Relaxed structures from a DFT study of a single Rh adatom at an A step (with a square microfacet), with Ru in every second site of its edge, of Rh(111)

They can include metastable forms and reference structures, such as a clean host or a free molecule. Learned potentials proposed many of the starting structures, and made any amorphous part.

A clean slab (Rh78Ru2, net moment 5.1 μB), relaxed in r2SCAN+rVV10 with the first 40 atoms held:
80
Lattice="10.7147 0 0 0 11.0444 0 0 0 24.2" pbc="T T F"
Rh 0 1.299 2
Rh 2.679 1.299 2
Rh 5.358 1.299 2
Rh 8.036 1.299 2
Rh 1.34 10.07 2.459
Rh 4.018 10.07 2.459
Rh 6.697 10.07 2.459
Rh 9.376 10.07 2.459
Rh 0 7.796 2.919
Rh 2.679 7.796 2.919
Rh 5.358 7.796 2.919
Rh 8.036 7.796 2.919
Rh 1.34 5.522 3.378
Rh 4.018 5.522 3.378
Rh 6.697 5.522 3.378
Rh 9.376 5.522 3.378
Rh 0 3.248 3.837
Rh 2.679 3.248 3.837
Rh 5.358 3.248 3.837
Rh 8.036 3.248 3.837
Rh 1.34 0.974 4.297
Rh 4.018 0.974 4.297
Rh 6.697 0.974 4.297
Rh 9.376 0.974 4.297
Rh 0 9.745 4.756
Rh 2.679 9.745 4.756
Rh 5.358 9.745 4.756
Rh 8.036 9.745 4.756
Rh 1.34 7.471 5.216
Rh 4.018 7.471 5.216
Rh 6.697 7.471 5.216
Rh 9.376 7.471 5.216
Rh 0 5.197 5.675
Rh 2.679 5.197 5.675
Rh 5.358 5.197 5.675
Rh 8.036 5.197 5.675
Rh 1.34 2.924 6.134
Rh 4.018 2.924 6.134
Rh 6.697 2.924 6.134
Rh 9.376 2.924 6.134
Rh 0 0.653 6.581
Rh 2.678 0.653 6.584
Rh 5.359 0.653 6.584
Rh 8.036 0.653 6.581
Rh 1.339 9.436 7.027
Rh 4.018 9.431 7.026
Rh 6.698 9.436 7.027
Rh 9.376 9.432 7.022
Rh 0 7.17 7.495
Rh 2.679 7.17 7.493
Rh 5.357 7.17 7.493
Rh 8.037 7.17 7.495
Rh 1.338 4.894 7.918
Rh 4.018 4.896 7.916
Rh 6.698 4.894 7.918
Rh 9.376 4.895 7.921
Rh 2.678 2.589 8.393
Rh 5.358 2.589 8.393
Rh 8.041 2.585 8.392
Rh 10.711 2.585 8.392
Rh 1.339 0.316 8.931
Rh 6.698 0.316 8.931
Rh 4.018 0.327 8.962
Rh 9.376 0.328 8.964
Rh 2.679 9.116 9.29
Rh 5.358 9.116 9.29
Rh 8.039 9.121 9.291
Rh 10.712 9.121 9.291
Rh 1.34 6.841 9.75
Rh 4.018 6.813 9.75
Rh 6.696 6.841 9.75
Rh 9.376 6.818 9.752
Rh 2.682 4.558 10.193
Rh 5.355 4.558 10.193
Rh 8.039 4.556 10.197
Rh 10.713 4.556 10.197
Rh 1.341 2.342 10.607
Rh 6.696 2.342 10.607
Ru 4.018 2.361 10.563
Ru 9.376 2.357 10.569

A clean slab (Rh78Ru2), relaxed in PBEsol with the first 40 atoms held:
80
Lattice="10.692 0 0 0 11.0211 0 0 0 24.1489" pbc="T T F"
Rh 0 1.297 1.996
Rh 2.673 1.297 1.996
Rh 5.346 1.297 1.996
Rh 8.019 1.297 1.996
Rh 1.337 10.049 2.454
Rh 4.01 10.049 2.454
Rh 6.683 10.049 2.454
Rh 9.356 10.049 2.454
Rh 0 7.78 2.913
Rh 2.673 7.78 2.913
Rh 5.346 7.78 2.913
Rh 8.019 7.78 2.913
Rh 1.337 5.511 3.371
Rh 4.01 5.511 3.371
Rh 6.683 5.511 3.371
Rh 9.356 5.511 3.371
Rh 0 3.241 3.829
Rh 2.673 3.241 3.829
Rh 5.346 3.241 3.829
Rh 8.019 3.241 3.829
Rh 1.337 0.972 4.288
Rh 4.01 0.972 4.288
Rh 6.683 0.972 4.288
Rh 9.356 0.972 4.288
Rh 0 9.725 4.746
Rh 2.673 9.725 4.746
Rh 5.346 9.725 4.746
Rh 8.019 9.725 4.746
Rh 1.337 7.455 5.205
Rh 4.01 7.455 5.205
Rh 6.683 7.455 5.205
Rh 9.356 7.455 5.205
Rh 0 5.186 5.663
Rh 2.673 5.186 5.663
Rh 5.346 5.186 5.663
Rh 8.019 5.186 5.663
Rh 1.337 2.917 6.122
Rh 4.01 2.917 6.122
Rh 6.683 2.917 6.122
Rh 9.356 2.917 6.122
Rh 0.001 0.652 6.565
Rh 2.672 0.652 6.565
Rh 5.347 0.652 6.565
Rh 8.018 0.652 6.565
Rh 1.337 9.418 7.006
Rh 4.01 9.418 7.005
Rh 6.683 9.418 7.006
Rh 9.356 9.418 7.005
Rh 0.001 7.155 7.475
Rh 2.673 7.155 7.475
Rh 5.347 7.155 7.475
Rh 8.019 7.155 7.475
Rh 1.337 4.884 7.9
Rh 4.01 4.887 7.898
Rh 6.683 4.884 7.9
Rh 9.356 4.887 7.898
Rh 2.677 2.586 8.37
Rh 5.343 2.586 8.37
Rh 8.023 2.586 8.37
Rh 10.689 2.586 8.37
Rh 1.337 0.312 8.907
Rh 6.683 0.312 8.907
Rh 4.01 0.33 8.961
Rh 9.356 0.33 8.961
Rh 2.676 9.097 9.262
Rh 5.344 9.097 9.262
Rh 8.022 9.097 9.262
Rh 10.69 9.097 9.262
Rh 1.337 6.819 9.723
Rh 4.01 6.802 9.722
Rh 6.683 6.819 9.723
Rh 9.356 6.802 9.722
Rh 2.681 4.538 10.162
Rh 5.339 4.538 10.162
Rh 8.027 4.538 10.162
Rh 10.685 4.538 10.162
Ru 4.01 2.354 10.522
Ru 9.356 2.354 10.522
Rh 1.337 2.341 10.57
Rh 6.683 2.341 10.57

A clean slab (Rh78Ru2), relaxed in RPBE with the first 40 atoms held:
80
Lattice="10.9002 0 0 0 11.2357 0 0 0 24.6191" pbc="T T F"
Rh 0 1.322 2.035
Rh 2.725 1.322 2.035
Rh 5.45 1.322 2.035
Rh 8.175 1.322 2.035
Rh 1.363 10.244 2.502
Rh 4.088 10.244 2.502
Rh 6.813 10.244 2.502
Rh 9.538 10.244 2.502
Rh 0 7.931 2.969
Rh 2.725 7.931 2.969
Rh 5.45 7.931 2.969
Rh 8.175 7.931 2.969
Rh 1.363 5.618 3.437
Rh 4.088 5.618 3.437
Rh 6.813 5.618 3.437
Rh 9.538 5.618 3.437
Rh 0 3.305 3.904
Rh 2.725 3.305 3.904
Rh 5.45 3.305 3.904
Rh 8.175 3.305 3.904
Rh 1.363 0.991 4.371
Rh 4.088 0.991 4.371
Rh 6.813 0.991 4.371
Rh 9.538 0.991 4.371
Rh 0 9.914 4.839
Rh 2.725 9.914 4.839
Rh 5.45 9.914 4.839
Rh 8.175 9.914 4.839
Rh 1.363 7.601 5.306
Rh 4.088 7.601 5.306
Rh 6.813 7.601 5.306
Rh 9.538 7.601 5.306
Rh 0 5.287 5.773
Rh 2.725 5.287 5.773
Rh 5.45 5.287 5.773
Rh 8.175 5.287 5.773
Rh 1.363 2.974 6.241
Rh 4.088 2.974 6.241
Rh 6.813 2.974 6.241
Rh 9.538 2.974 6.241
Rh 0.001 0.666 6.686
Rh 2.724 0.666 6.686
Rh 5.451 0.666 6.686
Rh 8.175 0.666 6.686
Rh 1.363 9.602 7.137
Rh 4.088 9.601 7.135
Rh 6.813 9.602 7.137
Rh 9.538 9.601 7.135
Rh 0.001 7.295 7.617
Rh 2.725 7.295 7.617
Rh 5.451 7.295 7.617
Rh 8.175 7.295 7.617
Rh 1.363 4.979 8.05
Rh 4.088 4.983 8.047
Rh 6.813 4.979 8.05
Rh 9.538 4.983 8.047
Rh 2.728 2.632 8.533
Rh 5.447 2.632 8.533
Rh 8.178 2.632 8.533
Rh 10.898 2.632 8.533
Rh 1.363 0.316 9.077
Rh 4.088 0.337 9.135
Rh 6.813 0.316 9.077
Rh 9.538 0.337 9.135
Rh 2.728 9.277 9.437
Rh 5.447 9.277 9.437
Rh 8.179 9.277 9.437
Rh 10.897 9.277 9.437
Rh 4.088 6.933 9.908
Rh 9.538 6.933 9.908
Rh 1.363 6.954 9.91
Rh 6.813 6.954 9.91
Rh 2.733 4.626 10.359
Rh 5.443 4.626 10.359
Rh 8.183 4.626 10.359
Rh 10.893 4.626 10.359
Ru 4.088 2.409 10.722
Ru 9.538 2.408 10.722
Rh 1.363 2.385 10.779
Rh 6.813 2.385 10.779
